Relaxed point defects in TeBa2Sb2Mg2 (R-3m)

Each is one defect in a periodic cell, named by the atoms that it adds and removes. Nearby atoms may have rearranged, and its site needn't be the most stable one. Unless it was free, the lattice is the bulk crystal's, which may come from another functional.

One Te vacancy (Ba18Mg18Sb18Te8, net moment 0.9 μB), relaxed in r2SCAN+rVV10:
62
Lattice="-2.4067 -6.9474 12.279 -4.8133 -5.558 -12.279 16.8467 6.9474 -12.279" pbc="T T T"
Mg 12.034 1.389 -19.425
Mg 7.22 -1.378 -17.406
Sb 4.815 -2.78 -16.544
Sb 9.629 -2.783 -16.535
Sb 12.035 1.389 -16.537
Ba 7.184 -4.148 -14.412
Ba 9.625 0.005 -14.357
Ba 2.405 -4.172 -14.349
Te 2.408 -1.39 -12.281
Te 7.242 -1.428 -12.279
Ba 0.005 -2.778 -10.202
Ba 4.813 -2.779 -10.2
Ba 7.218 1.386 -10.209
Ba 12.038 1.387 -10.211
Ba 9.628 -2.741 -10.148
Ba 14.408 5.538 -10.148
Sb -2.411 -4.168 -8.023
Sb 2.405 -4.165 -8.017
Sb 7.222 -4.17 -8.025
Sb 4.81 -0.001 -8.017
Sb 9.626 0 -8.021
Sb 12.033 4.17 -8.021
Mg 0.01 -5.552 -7.152
Mg 4.81 -5.554 -7.151
Mg 2.406 -1.389 -7.158
Mg 7.215 -1.389 -7.151
Mg 12.043 -1.385 -7.155
Mg 9.632 2.776 -7.159
Mg 14.441 2.769 -7.155
Mg -4.814 -8.327 -5.124
Mg -0.005 -8.334 -5.12
Mg -2.416 -4.173 -5.124
Mg 2.411 -4.169 -5.128
Mg 7.221 -4.169 -5.121
Mg 4.816 -0.004 -5.128
Mg 9.617 -0.006 -5.127
Sb -2.406 -9.728 -4.258
Sb 0.001 -5.558 -4.258
Sb 4.817 -5.557 -4.262
Sb 2.405 -1.388 -4.254
Sb 7.221 -1.393 -4.262
Sb 12.038 -1.39 -4.256
Ba -4.781 -11.096 -2.131
Ba -2.411 -6.945 -2.068
Ba 2.409 -6.944 -2.07
Ba -0.001 -2.817 -2.131
Ba 4.814 -2.779 -2.079
Ba 9.622 -2.78 -2.078
Te -4.835 -8.374 0
Te 7.219 -4.168 0.002
Te -2.385 -4.131 0
Te 2.384 -4.13 0
Te 4.769 0 0
Te 9.671 0 0
Ba 0.001 -5.563 2.078
Ba 2.443 -1.41 2.133
Ba 7.222 -1.386 2.07
Sb -2.408 -6.946 4.258
Sb -0.002 -2.775 4.256
Sb 4.811 -2.778 4.265
Mg 2.406 -4.18 5.127
Mg -2.407 -6.947 7.146
